Relaxed point defects in P4O3S6 (P21/m)

Each is one defect in a periodic cell, named by the atoms that it adds and removes. Nearby atoms may have rearranged, and its site needn't be the most stable one. Unless it was free, the lattice is the bulk crystal's, which may come from another functional.

Cr in place of one P atom (CrO18P23S36, charge +1, atomic moments summing to 1.9 μB), loosely relaxed in r2SCAN+rVV10:
78
Lattice="8.2711 0 -6.7553 0 12.1715 0 11.3889 0 6.9545" pbc="T T T"
S 7.723 3.035 -6.003
S 6.637 11.983 -5.298
P 9.076 3.246 -4.697
S 10.114 7.35 -4.689
S 10.152 10.716 -4.739
P 5.608 7.643 -4.574
P 5.648 10.591 -4.504
Cr 12.376 4.08 -4.043
O 9.376 1.924 -3.83
P 9.33 9.066 -3.666
O 8.763 4.331 -3.55
P 5.332 2.968 -3.168
O 6 7.828 -3.017
O 6.029 10.327 -2.955
O 12.509 10.342 -3.039
S 12.138 2.084 -2.897
O 12.539 7.862 -2.942
P 10.178 1.777 -2.419
S 11.334 5.226 -2.314
S 4.538 4.697 -2.191
S 4.519 1.322 -2.087
P 9.422 4.554 -2.081
P 5.755 9.055 -1.998
P 12.213 9.147 -1.991
P 15.771 1.481 -1.83
P 15.656 4.449 -1.751
O 2.144 3.036 -1.682
S 10.167 9.026 -1.709
O 9.564 3.019 -1.589
S 3.722 9.075 -1.622
S 9.85 0.145 -1.526
S 16.759 8.997 -1.457
O 15.481 2.945 -1.2
S 14.927 0.05 -0.971
S 8.322 5.624 -0.972
S 14.724 5.802 -0.854
S 6.861 9.001 -0.474
S 13.237 9.187 -0.421
S 12.689 2.895 0.625
S 5.768 3.065 1.082
S 2.539 3.869 1.179
S 4.912 11.823 1.243
S 11.374 6.228 1.487
S 17.936 6.26 1.516
S 4.941 6.134 1.573
O 4.239 8.984 1.612
S 11.328 11.962 1.597
S 9.067 3.13 1.835
O 10.675 9.087 1.766
O 17.297 9.127 1.816
S 15.826 2.911 1.855
P 3.925 10.503 2.142
P 13.779 2.931 2.162
S 8.355 7.367 2.315
S 14.937 7.44 2.338
P 3.868 7.595 2.3
P 10.415 7.601 2.343
P 10.383 10.548 2.399
S 8.326 10.757 2.365
S 14.978 10.829 2.411
P 7.134 3.016 2.457
O 13.525 4.224 3.099
O 13.503 1.714 3.19
O 6.992 1.735 3.39
P 7.574 9.039 3.378
P 14.187 9.122 3.411
O 6.805 4.221 3.473
P 10.157 3.099 3.701
O 10.787 7.81 3.898
O 10.759 10.3 3.946
P 13.873 4.487 4.649
S 9.555 1.361 4.76
P 13.852 1.539 4.756
S 9.417 4.754 4.824
P 10.519 9.034 4.912
S 12.92 5.914 5.432
S 12.898 0.178 5.637
S 11.63 9.03 6.429

Cr in place of one P atom (CrO18P23S36, charge -1, atomic moments summing to 1.8 μB), loosely relaxed in r2SCAN+rVV10:
78
Lattice="8.2711 0 -6.7553 0 12.1715 0 11.3889 0 6.9545" pbc="T T T"
S 7.937 3.178 -6.208
S 11.024 3.002 -4.972
P 8.962 3.01 -4.605
P 5.63 10.619 -4.596
S 10.118 7.422 -4.516
S 10.133 10.837 -4.515
O 8.665 1.768 -3.741
O 8.743 4.292 -3.633
P 9.367 9.131 -3.488
P 5.5 3.066 -3.17
P 11.962 3 -3.067
O 5.981 7.886 -3.064
O 12.585 7.876 -2.988
O 5.998 10.376 -3.042
O 12.606 10.366 -2.995
P 2.671 1.586 -2.152
P 2.662 4.532 -2.157
S 4.729 1.367 -2.128
P 9.11 4.527 -2.067
S 11.2 4.72 -2.074
S 4.717 4.76 -2.132
P 5.723 9.122 -2.061
S 11.404 1.29 -2.001
Cr 9.167 1.465 -1.983
P 15.784 1.56 -2.033
P 15.749 4.508 -2.035
P 12.337 9.126 -2.001
S 3.689 9.131 -1.699
O 2.386 3.059 -1.555
S 10.321 9.135 -1.585
O 15.489 3.032 -1.43
O 8.814 3.184 -1.371
S 8.249 6.081 -1.374
S 1.721 0.196 -1.316
S 1.7 5.917 -1.327
S 14.875 0.156 -1.178
S 14.797 5.892 -1.191
S 8.245 12.141 -1.029
S 6.783 9.093 -0.512
S 13.444 9.121 -0.476
S 6.238 3.023 0.661
S 12.84 3.036 0.72
S 4.879 11.962 1.349
S 4.853 6.265 1.371
S 11.439 6.26 1.446
S 17.96 6.276 1.503
S 11.446 11.978 1.455
S 17.974 12.013 1.539
O 4.169 9.119 1.616
O 10.766 9.12 1.688
O 17.293 9.146 1.748
S 9.373 3.056 1.776
S 15.956 3.062 1.868
P 7.34 3.031 2.177
S 8.424 7.429 2.244
P 3.901 7.644 2.222
P 3.918 10.601 2.217
S 8.418 10.811 2.24
P 13.927 3.054 2.254
S 14.947 7.451 2.296
P 10.481 7.643 2.281
P 17.007 7.666 2.336
P 10.479 10.597 2.285
S 14.959 10.848 2.317
O 7.109 1.781 3.177
O 7.087 4.278 3.174
O 13.661 4.302 3.246
O 13.667 1.808 3.251
P 7.653 9.121 3.284
P 14.175 9.146 3.331
P 10.304 3.066 3.688
O 10.858 7.872 3.838
O 10.853 10.366 3.841
S 9.57 1.362 4.735
S 9.531 4.755 4.737
P 10.594 9.118 4.829
S 8.567 9.103 5.209
S 11.684 9.123 6.362

Cr in place of one P atom (CrO18P23S36, charge -3, atomic moments summing to 3.2 μB), loosely relaxed in r2SCAN+rVV10:
78
Lattice="8.2711 0 -6.7553 0 12.1715 0 11.3889 0 6.9545" pbc="T T T"
S 7.974 3.196 -6.223
S 6.56 11.975 -5.283
S 11.054 3.104 -5.01
P 9.006 3.07 -4.613
S 10.01 7.47 -4.487
P 5.584 10.557 -4.526
S 10.191 11.101 -4.411
O 8.694 1.829 -3.759
O 8.763 4.341 -3.648
P 5.506 3.093 -3.17
P 11.999 3.116 -3.094
O 5.915 7.801 -3.03
O 12.553 7.863 -3.019
O 5.865 10.3 -2.962
O 12.656 10.351 -3.007
P 9.099 9.964 -2.901
S 4.756 1.371 -2.15
P 2.694 1.564 -2.162
P 2.651 4.519 -2.165
S 11.454 1.393 -2.065
P 15.844 1.543 -2.092
P 15.735 4.499 -2.08
P 9.137 4.57 -2.078
S 4.708 4.764 -2.117
S 11.222 4.821 -2.096
Cr 9.201 1.441 -2.008
P 5.609 9.014 -2.011
P 12.399 9.087 -2.033
S 3.568 9.014 -1.702
O 2.392 3.034 -1.572
S 8.422 11.563 -1.635
O 15.522 3.008 -1.483
O 8.865 3.214 -1.411
S 8.236 6.079 -1.351
S 10.479 9.288 -1.364
S 1.763 0.161 -1.333
S 1.677 5.889 -1.342
S 14.981 0.113 -1.241
S 14.762 5.853 -1.227
S 16.856 9.046 -1.241
S 13.57 9.038 -0.542
S 6.621 8.961 -0.442
S 6.27 2.984 0.606
S 12.882 3.002 0.697
S 4.898 11.908 1.308
S 4.83 6.326 1.36
S 17.936 6.233 1.521
S 11.535 6.277 1.603
O 4.063 9.125 1.602
S 11.525 11.969 1.62
S 9.395 3.112 1.723
O 10.861 9.122 1.816
O 17.305 9.104 1.826
S 15.982 3.058 1.859
S 8.473 7.429 2.037
S 8.461 10.797 1.996
P 7.366 3.03 2.129
P 13.954 3.033 2.239
P 3.668 7.609 2.198
P 3.904 10.573 2.222
S 14.928 7.414 2.254
S 14.92 10.777 2.311
P 16.985 7.617 2.357
P 10.493 7.655 2.391
P 10.474 10.586 2.386
P 7.54 9.12 2.918
O 7.162 1.771 3.118
O 7.082 4.262 3.125
O 13.708 1.786 3.236
O 13.682 4.274 3.23
P 14.099 9.073 3.31
P 10.332 3.128 3.635
O 10.764 7.87 3.945
O 10.696 10.377 3.949
S 9.634 1.396 4.659
S 9.513 4.788 4.683
P 10.464 9.112 5.004
S 11.828 9.139 6.349

Cr in place of one P atom (CrO18P23S36, charge -2, atomic moments summing to 2.5 μB), loosely relaxed in r2SCAN+rVV10:
78
Lattice="8.2711 0 -6.7553 0 12.1715 0 11.3889 0 6.9545" pbc="T T T"
S 11.037 3.088 -5.026
Cr 8.775 3.079 -4.744
P 5.688 7.651 -4.642
P 5.681 10.608 -4.641
S 10.128 7.404 -4.54
S 10.106 10.83 -4.521
P 9.38 9.107 -3.502
O 8.585 1.673 -3.422
P 5.594 3.042 -3.41
O 8.571 4.457 -3.391
P 11.915 3.072 -3.167
O 6.069 7.883 -3.089
O 6.064 10.375 -3.089
O 12.586 7.887 -2.989
O 12.571 10.37 -2.98
S 4.864 1.345 -2.325
S 4.864 4.738 -2.325
P 2.808 1.571 -2.234
P 2.808 4.51 -2.237
S 11.195 1.373 -2.066
P 5.806 9.129 -2.093
P 9.113 1.573 -1.998
P 15.597 1.563 -2.04
P 9.101 4.527 -1.966
P 15.589 4.514 -2.048
S 11.182 4.742 -2.03
P 12.311 9.123 -1.996
S 3.773 9.127 -1.726
O 2.564 3.042 -1.623
S 10.297 9.106 -1.58
O 15.285 3.039 -1.454
S 1.898 0.181 -1.355
S 1.897 5.903 -1.363
O 8.9 3.042 -1.325
S 14.631 0.168 -1.218
S 14.617 5.909 -1.232
S 8.357 0.184 -0.911
S 8.334 5.887 -0.851
S 6.857 9.134 -0.543
S 13.407 9.124 -0.462
S 19.321 3.059 0.287
S 6.273 3.023 0.618
S 12.735 3.038 0.72
S 4.887 6.294 1.362
S 4.847 11.986 1.378
S 11.475 6.27 1.495
S 18.013 6.259 1.464
S 11.466 11.986 1.489
S 18.001 12.004 1.467
O 4.155 9.135 1.619
S 15.93 3.04 1.697
O 10.78 9.127 1.726
O 17.353 9.13 1.715
S 9.371 3.037 1.968
P 7.318 3.031 2.174
P 13.916 3.038 2.18
P 3.914 7.649 2.219
P 3.894 10.613 2.229
S 8.442 7.426 2.285
S 15.015 7.431 2.269
P 10.505 7.646 2.319
P 10.502 10.608 2.318
S 8.439 10.823 2.288
S 15.008 10.812 2.281
O 6.993 1.783 3.162
O 13.719 1.792 3.193
O 6.99 4.285 3.154
O 13.719 4.286 3.19
P 7.681 9.123 3.319
P 14.24 9.116 3.315
O 10.877 7.88 3.878
O 10.876 10.375 3.876
P 10.236 3.04 3.977
S 9.356 1.327 4.901
S 9.348 4.756 4.889
P 10.627 9.128 4.866
S 8.597 9.126 5.245
S 11.741 9.13 6.383

Cr in place of one P atom (CrO18P23S36, atomic moments summing to 2.6 μB), loosely relaxed in r2SCAN+rVV10:
78
Lattice="8.2711 0 -6.7553 0 12.1715 0 11.3889 0 6.9545" pbc="T T T"
S 7.7 3.066 -5.977
S 6.637 11.994 -5.294
P 9.081 3.272 -4.684
S 10.127 7.351 -4.679
S 10.167 10.739 -4.747
P 5.652 10.598 -4.509
Cr 12.411 4.057 -3.933
O 9.304 1.942 -3.802
P 9.353 9.078 -3.687
O 8.74 4.351 -3.527
P 5.344 2.989 -3.162
O 12.521 10.344 -3.051
O 5.992 7.834 -3.025
O 12.556 7.868 -2.951
O 6.026 10.331 -2.96
S 12.078 2 -2.863
P 10.113 1.756 -2.398
S 4.539 4.712 -2.186
S 11.308 5.243 -2.248
S 4.539 1.337 -2.077
P 9.406 4.568 -2.061
P 5.757 9.059 -2.002
P 12.222 9.149 -2.007
P 15.792 1.475 -1.834
P 15.642 4.438 -1.758
O 2.15 3.041 -1.683
S 10.183 9.031 -1.73
O 9.547 3.033 -1.572
S 3.721 9.079 -1.624
S 9.654 0.154 -1.501
S 16.75 8.997 -1.481
O 15.49 2.934 -1.2
S 14.969 0.033 -0.972
S 8.254 5.604 -0.959
S 14.703 5.788 -0.859
S 6.864 9.004 -0.486
S 13.248 9.197 -0.434
S 12.728 2.871 0.622
S 5.774 3.016 1.077
S 2.544 3.862 1.227
S 4.938 11.797 1.217
S 11.377 6.23 1.477
S 17.924 6.258 1.514
S 4.952 6.139 1.56
O 4.24 8.978 1.603
S 11.372 11.959 1.611
S 9.068 3.14 1.835
O 10.695 9.089 1.764
O 17.295 9.134 1.81
S 15.856 2.916 1.853
P 3.937 10.5 2.125
P 13.806 2.925 2.163
S 8.358 7.38 2.283
S 14.934 7.453 2.336
P 3.885 7.581 2.289
P 10.418 7.602 2.33
S 8.351 10.767 2.35
P 7.124 2.993 2.441
P 16.995 7.648 2.374
P 10.41 10.553 2.395
S 14.98 10.841 2.411
O 13.544 4.22 3.093
O 13.531 1.71 3.194
P 7.576 9.05 3.346
O 7.013 1.714 3.391
P 14.189 9.134 3.411
O 6.787 4.195 3.475
P 10.168 3.109 3.687
O 10.778 7.805 3.891
O 10.761 10.294 3.95
P 13.873 4.493 4.647
S 9.577 1.367 4.751
P 13.873 1.548 4.764
S 9.396 4.759 4.796
P 10.512 9.027 4.909
S 12.906 5.924 5.392
S 12.927 0.176 5.635
S 11.616 9.019 6.43

Cr in place of one P atom (CrO18P23S36, charge +2, atomic moments summing to 1.3 μB), loosely relaxed in r2SCAN+rVV10:
78
Lattice="8.2711 0 -6.7553 0 12.1715 0 11.3889 0 6.9545" pbc="T T T"
S 7.76 3.004 -5.974
S 6.643 11.961 -5.314
P 9.113 3.21 -4.661
S 10.09 7.341 -4.659
S 10.096 10.71 -4.659
P 5.623 7.627 -4.586
P 5.651 10.573 -4.516
Cr 12.435 4.133 -4.041
O 9.431 1.882 -3.792
P 9.285 9.032 -3.607
O 8.794 4.279 -3.505
P 5.325 2.959 -3.165
O 6.006 7.808 -3.028
O 12.537 7.856 -2.95
O 6.026 10.31 -2.966
O 12.496 10.331 -3.023
S 12.235 2.086 -2.901
P 10.29 1.773 -2.422
S 11.366 5.233 -2.308
S 4.52 4.684 -2.193
S 4.51 1.319 -2.081
P 9.456 4.518 -2.043
P 5.745 9.037 -2.012
P 12.232 9.129 -1.974
P 15.776 1.485 -1.827
O 2.142 3.027 -1.656
P 15.615 4.453 -1.72
S 10.186 8.988 -1.683
O 9.669 2.981 -1.559
S 3.713 9.051 -1.641
S 10.001 0.092 -1.507
S 16.78 9.011 -1.489
O 15.459 2.941 -1.191
S 14.943 0.034 -0.988
S 8.347 5.561 -0.928
S 14.663 5.797 -0.824
S 6.842 8.984 -0.476
S 13.279 9.167 -0.421
S 12.659 2.862 0.65
S 5.785 3.076 1.074
S 2.564 3.882 1.203
S 4.825 11.849 1.258
S 11.391 6.249 1.442
S 4.929 6.163 1.528
S 17.976 6.259 1.494
S 11.198 11.995 1.472
O 4.192 8.997 1.61
O 10.629 9.1 1.698
O 17.312 9.11 1.804
S 15.803 2.898 1.866
S 9.072 3.203 1.862
P 13.759 2.913 2.188
P 3.878 10.506 2.167
S 8.356 7.345 2.297
S 14.956 7.414 2.321
P 3.847 7.602 2.295
P 10.412 7.606 2.297
P 10.304 10.543 2.333
S 8.257 10.739 2.334
S 14.982 10.808 2.395
P 7.137 3.036 2.467
O 13.502 4.208 3.119
O 13.481 1.698 3.215
O 7.013 1.744 3.385
P 7.555 9 3.366
P 14.192 9.095 3.386
O 6.768 4.226 3.494
P 10.157 3.138 3.735
O 10.807 7.847 3.842
O 10.756 10.34 3.863
P 13.855 4.478 4.667
S 9.567 1.381 4.774
P 13.844 1.527 4.782
S 9.374 4.777 4.849
P 10.531 9.071 4.851
S 12.893 5.903 5.446
S 12.89 0.17 5.67
S 11.638 9.081 6.375

Cr in place of one P atom (CrO18P23S36, charge +2, atomic moments summing to 1.3 μB), loosely relaxed in HSE06:
78
Lattice="8.2711 0 -6.7553 0 12.1715 0 11.3889 0 6.9545" pbc="T T T"
S 7.758 2.85 -5.792
S 6.66 11.922 -5.373
S 10.08 10.669 -4.69
S 10.062 7.31 -4.638
P 5.677 10.545 -4.56
P 9.131 3.104 -4.519
Cr 12.425 4.114 -3.946
O 9.444 1.816 -3.595
P 9.305 9.021 -3.617
O 8.815 4.21 -3.411
P 5.297 2.985 -3.108
O 6.021 7.805 -3.068
O 12.483 10.299 -3.078
O 12.52 7.835 -2.981
O 6.058 10.29 -3.019
S 12.221 2.071 -2.723
P 10.316 1.79 -2.241
S 11.332 5.247 -2.23
S 4.514 4.698 -2.136
P 5.777 9.031 -2.06
S 4.515 1.333 -2.047
P 9.453 4.514 -1.962
P 12.229 9.115 -2.024
P 15.807 1.497 -1.791
P 15.629 4.449 -1.692
S 10.196 8.986 -1.705
S 3.757 9.055 -1.687
O 2.157 3.03 -1.611
O 9.673 3.002 -1.421
S 9.941 0.102 -1.305
O 15.502 2.946 -1.156
S 15.001 0.049 -0.942
S 8.32 5.577 -0.903
S 14.691 5.784 -0.787
S 6.871 8.979 -0.535
S 13.295 9.175 -0.49
S 12.692 2.894 0.709
S 5.732 3.045 1.162
S 4.801 11.786 1.203
S 2.547 3.725 1.301
S 11.36 6.293 1.342
S 11.132 12.044 1.252
S 4.851 6.099 1.52
S 17.981 6.239 1.478
O 10.564 9.141 1.538
O 4.151 8.946 1.582
O 17.322 9.086 1.768
S 15.8 2.922 1.93
S 9.025 3.204 1.883
P 3.855 10.463 2.119
S 8.351 7.379 2.241
P 10.394 7.655 2.181
P 10.236 10.571 2.155
S 8.212 10.775 2.199
P 13.766 2.934 2.251
S 14.979 7.415 2.306
P 3.807 7.567 2.28
P 17.028 7.61 2.338
S 15.02 10.788 2.369
P 7.111 3.028 2.52
O 13.505 4.217 3.184
O 13.491 1.717 3.263
P 7.576 9.047 3.275
O 7.017 1.745 3.438
P 14.239 9.091 3.36
O 6.755 4.215 3.542
P 10.121 3.168 3.723
O 10.832 7.949 3.693
O 10.755 10.426 3.651
P 13.859 4.479 4.725
P 10.57 9.178 4.687
S 9.585 1.413 4.761
P 13.857 1.541 4.822
S 9.37 4.795 4.843
S 8.566 9.124 5.133
S 12.904 5.891 5.523
S 12.916 0.179 5.697
S 11.677 9.222 6.189

Cr in place of one P atom (CrO18P23S36, charge +1, atomic moments summing to 2 μB), loosely relaxed in HSE06:
78
Lattice="8.2711 0 -6.7553 0 12.1715 0 11.3889 0 6.9545" pbc="T T T"
S 7.744 3.013 -5.977
S 6.629 11.965 -5.335
P 9.137 3.259 -4.733
S 10.086 10.647 -4.69
S 10.124 7.283 -4.605
P 5.607 7.648 -4.579
P 5.65 10.584 -4.533
Cr 12.492 4.173 -4.104
O 9.433 1.955 -3.823
O 8.807 4.353 -3.583
P 9.33 8.997 -3.612
P 5.33 2.978 -3.15
O 5.999 7.846 -3.032
O 6.037 10.33 -2.991
O 12.477 10.298 -3.026
O 12.527 7.825 -2.944
S 12.094 2.378 -2.6
P 10.101 1.816 -2.378
S 4.532 4.693 -2.192
S 11.39 5.017 -2.17
S 4.532 1.344 -2.07
P 9.357 4.552 -2.101
P 5.763 9.076 -2.028
P 12.223 9.105 -1.983
P 15.781 1.476 -1.829
P 15.65 4.432 -1.762
O 2.159 3.041 -1.674
S 10.192 8.99 -1.687
O 9.395 3.031 -1.584
S 3.743 9.097 -1.645
S 9.874 0.168 -1.527
S 16.778 9.003 -1.499
O 15.494 2.938 -1.211
S 8.333 5.74 -1.066
S 14.947 0.051 -0.966
S 14.72 5.783 -0.87
S 6.865 9.043 -0.508
S 13.275 9.151 -0.442
S 12.716 2.868 0.669
S 5.769 3.033 1.082
S 2.573 3.865 1.166
S 4.794 11.84 1.301
S 11.344 6.242 1.449
S 4.956 6.19 1.501
S 17.925 6.261 1.522
O 4.192 8.98 1.628
S 11.328 11.954 1.574
O 10.666 9.094 1.74
S 9.044 3.106 1.835
O 17.291 9.121 1.803
S 15.841 2.906 1.886
P 13.804 2.919 2.198
P 3.856 10.483 2.174
S 8.354 7.392 2.288
P 3.86 7.586 2.299
P 10.403 7.615 2.311
S 8.338 10.759 2.346
S 14.947 7.453 2.353
P 10.388 10.549 2.372
S 14.99 10.822 2.403
P 7.124 2.987 2.463
O 13.545 4.209 3.116
O 13.533 1.712 3.221
O 6.986 1.721 3.4
P 7.598 9.054 3.354
P 14.211 9.132 3.407
O 6.778 4.191 3.471
P 10.131 3.085 3.684
O 10.782 7.818 3.856
O 10.76 10.294 3.911
S 9.554 1.354 4.738
P 13.875 4.487 4.659
P 13.873 1.55 4.783
S 9.393 4.743 4.773
P 10.528 9.033 4.872
S 12.917 5.915 5.409
S 12.93 0.19 5.662
S 11.635 9.021 6.384

Cr in place of one P atom (CrO18P23S36, atomic moments summing to 2.6 μB), loosely relaxed in HSE06:
78
Lattice="8.2711 0 -6.7553 0 12.1715 0 11.3889 0 6.9545" pbc="T T T"
S 7.687 3.066 -5.941
S 6.621 11.987 -5.309
P 9.073 3.269 -4.666
S 10.13 7.357 -4.662
S 10.172 10.724 -4.744
P 5.649 10.593 -4.52
Cr 12.386 4.058 -3.922
O 9.296 1.947 -3.789
P 9.373 9.081 -3.686
O 8.746 4.346 -3.517
P 5.334 2.991 -3.159
O 12.52 10.33 -3.07
O 5.992 7.844 -3.044
O 12.552 7.866 -2.964
O 6.029 10.327 -2.981
S 12.055 2.009 -2.854
P 10.101 1.763 -2.394
S 11.29 5.259 -2.256
S 4.534 4.7 -2.19
S 4.539 1.354 -2.077
P 9.404 4.565 -2.058
P 5.768 9.064 -2.025
P 12.233 9.145 -2.025
P 15.8 1.479 -1.824
O 2.163 3.041 -1.674
P 15.653 4.429 -1.747
S 10.202 9.052 -1.746
O 9.546 3.038 -1.574
S 3.745 9.081 -1.642
S 9.655 0.168 -1.498
S 16.769 9.002 -1.5
O 15.507 2.933 -1.194
S 14.992 0.039 -0.961
S 8.268 5.6 -0.95
S 14.727 5.775 -0.844
S 6.874 9.012 -0.514
S 13.26 9.199 -0.462
S 12.735 2.869 0.648
S 5.759 3.018 1.112
S 2.527 3.849 1.229
S 4.928 11.783 1.208
S 11.354 6.238 1.462
S 17.906 6.268 1.501
S 4.923 6.124 1.557
O 4.231 8.968 1.602
S 11.348 11.952 1.585
S 9.043 3.128 1.844
O 10.687 9.091 1.758
O 17.284 9.134 1.804
S 15.843 2.918 1.876
P 3.936 10.486 2.115
P 13.805 2.926 2.187
S 8.365 7.395 2.282
S 14.94 7.464 2.341
P 3.878 7.577 2.286
P 10.415 7.61 2.32
S 8.357 10.757 2.343
P 16.99 7.655 2.364
P 10.407 10.549 2.383
S 14.989 10.83 2.415
P 7.115 2.992 2.468
O 13.545 4.212 3.116
O 13.536 1.718 3.215
P 7.604 9.055 3.343
O 7.015 1.719 3.411
P 14.215 9.135 3.412
O 6.798 4.19 3.495
P 10.134 3.104 3.679
O 10.777 7.813 3.872
O 10.761 10.289 3.928
S 9.573 1.375 4.744
P 13.878 4.487 4.66
P 13.881 1.555 4.775
S 9.394 4.747 4.785
P 10.521 9.029 4.886
S 12.925 5.916 5.415
S 12.945 0.188 5.654
S 11.617 9.013 6.405

Cr in place of one P atom (CrO18P23S36, charge -1, atomic moments summing to 3.3 μB), relaxed in HSE06:
78
Lattice="8.2711 0 -6.7553 0 12.1715 0 11.3889 0 6.9545" pbc="T T T"
S 7.744 2.964 -6.01
S 6.574 6.225 -5.364
P 9.191 3.038 -4.761
S 10.229 7.489 -4.562
P 5.63 7.622 -4.554
S 9.962 10.838 -4.36
P 12.001 10.784 -4.31
O 9.18 1.769 -3.74
O 8.962 4.239 -3.712
Cr 11.92 2.235 -3.567
P 9.36 9.037 -3.418
P 5.431 2.992 -3.164
O 5.986 10.354 -3.065
O 6.009 7.877 -3.013
O 12.619 8.021 -2.993
O 12.486 10.476 -2.826
S 11.58 4.318 -2.363
P 9.586 4.397 -2.225
S 4.595 1.339 -2.131
P 9.276 1.502 -2.131
S 4.623 4.669 -2.14
P 15.772 1.621 -1.996
P 15.787 4.558 -1.959
P 5.759 9.135 -2.048
P 12.295 9.163 -1.914
S 11.15 0.922 -1.736
O 2.222 3.034 -1.703
S 3.738 9.129 -1.661
O 9.062 3.004 -1.584
S 7.894 0.348 -1.5
S 10.289 9.054 -1.525
S 16.818 9.076 -1.515
O 15.503 3.081 -1.384
S 8.759 5.865 -1.334
S 14.837 0.224 -1.167
S 14.87 5.941 -1.095
S 6.851 9.189 -0.531
S 13.405 9.134 -0.403
S 12.839 3.053 0.629
S 6.25 3.144 0.728
S 2.752 3.178 1.226
S 4.993 6.624 1.263
S 11.439 6.319 1.458
S 17.918 11.945 1.49
S 11.34 12.015 1.532
S 4.548 0.174 1.704
O 10.727 9.154 1.745
O 4.151 9.419 1.712
O 17.277 9.084 1.778
S 15.935 3.009 1.867
S 9.367 3.114 1.851
P 13.899 3.031 2.172
P 7.354 3.125 2.242
P 3.973 7.874 2.207
S 8.426 7.433 2.266
P 10.472 7.67 2.313
P 16.994 10.563 2.346
S 8.375 10.793 2.319
S 14.945 10.768 2.336
S 14.97 7.408 2.387
P 10.426 10.611 2.355
O 13.611 1.782 3.147
O 13.639 4.286 3.148
O 7.085 1.874 3.224
O 7.107 4.349 3.254
P 7.649 9.086 3.328
P 14.203 9.098 3.397
P 10.296 3.078 3.748
O 10.835 7.885 3.865
O 10.8 10.363 3.9
P 13.944 1.566 4.705
P 13.966 4.494 4.706
S 9.538 1.382 4.758
S 9.56 4.755 4.801
P 10.567 9.107 4.868
S 12.988 0.176 5.525
S 13.027 5.899 5.522
S 11.657 9.097 6.394

Cr in place of one P atom (CrO18P23S36, charge -2, atomic moments summing to 2.7 μB), relaxed in HSE06:
78
Lattice="8.2711 0 -6.7553 0 12.1715 0 11.3889 0 6.9545" pbc="T T T"
S 7.472 3.164 -5.937
S 6.614 12.077 -5.276
P 8.964 3.333 -4.744
S 10.284 10.711 -4.642
S 10.149 7.344 -4.49
P 5.673 10.664 -4.499
P 12.195 7.48 -4.351
O 9.104 1.969 -3.896
Cr 12.219 3.75 -3.708
O 8.655 4.395 -3.56
P 9.453 9.105 -3.55
P 5.391 3.079 -3.211
O 6.051 7.891 -3.076
O 12.64 10.265 -3
O 6.059 10.367 -2.966
O 12.583 7.804 -2.84
S 11.712 1.643 -2.57
P 9.718 1.657 -2.432
S 4.588 4.776 -2.215
S 4.59 1.431 -2.137
P 9.235 4.519 -2.057
P 15.841 4.429 -1.961
S 11.153 5.085 -2.033
P 5.824 9.086 -2.031
P 12.326 9.106 -1.936
P 15.805 1.502 -1.791
S 8.856 0.128 -1.673
O 2.226 3.119 -1.72
O 9.212 2.967 -1.636
S 3.805 9.077 -1.631
S 10.305 9.127 -1.619
S 16.862 9.161 -1.496
O 15.558 3.007 -1.263
S 14.875 5.851 -1.181
S 8.036 5.573 -1.012
S 14.921 0.16 -0.808
S 6.929 9.011 -0.524
S 13.386 9.158 -0.392
S 12.772 2.984 0.609
S 2.38 3.851 1.171
S 5.492 2.841 1.331
S 5.038 11.672 1.256
S 8.832 2.571 1.412
S 17.948 6.36 1.432
S 11.392 11.953 1.438
S 11.318 6.255 1.461
S 4.919 6.023 1.704
O 4.277 8.877 1.7
O 10.693 9.113 1.722
S 15.874 3.029 1.834
O 17.317 9.217 1.797
P 13.837 3.021 2.146
P 4.035 10.403 2.188
P 7.165 2.788 2.336
S 8.371 7.446 2.345
S 14.993 7.512 2.326
P 10.419 7.645 2.322
P 17.042 7.723 2.33
P 10.45 10.595 2.306
S 8.403 10.826 2.317
S 15.007 10.872 2.463
O 13.574 4.301 3.089
O 13.576 1.797 3.168
O 7.146 4.115 3.289
P 7.659 9.15 3.365
P 14.258 9.153 3.433
O 6.988 1.64 3.477
P 10.299 2.934 3.821
O 10.855 10.366 3.848
O 10.825 7.891 3.863
P 13.936 4.567 4.626
P 13.937 1.641 4.723
S 9.601 4.653 4.831
P 10.6 9.138 4.843
S 9.575 1.302 4.946
S 13.001 6.007 5.382
S 13.017 0.266 5.611
S 11.711 9.149 6.356
